Relaxed surfaces of NaMgSb (P4/nmm)

Miller indices refer to the conventional cell with roughly a = 4.6 Å, c = 7.6 Å. A slab's termination, or an adsorbate's site, needn't be the most stable one. Unless it was free, the lattice is the bulk crystal's, which may come from another functional.

A (001) slab (4 Mg, 4 Na and 4 Sb atoms), relaxed in r2SCAN+rVV10:
12
Lattice="4.6233 0 0 0 4.6233 0 0 0 27.852" pbc="T T F"
Na 1.156 1.156 7.545
Sb 3.467 3.467 8.389
Mg 3.467 1.156 10.139
Mg 1.156 3.467 10.139
Sb 1.156 1.156 11.852
Na 3.467 3.467 12.847
Na 1.156 1.156 15.005
Sb 3.467 3.467 16
Mg 3.467 1.156 17.713
Mg 1.156 3.467 17.713
Sb 1.156 1.156 19.463
Na 3.467 3.467 20.307
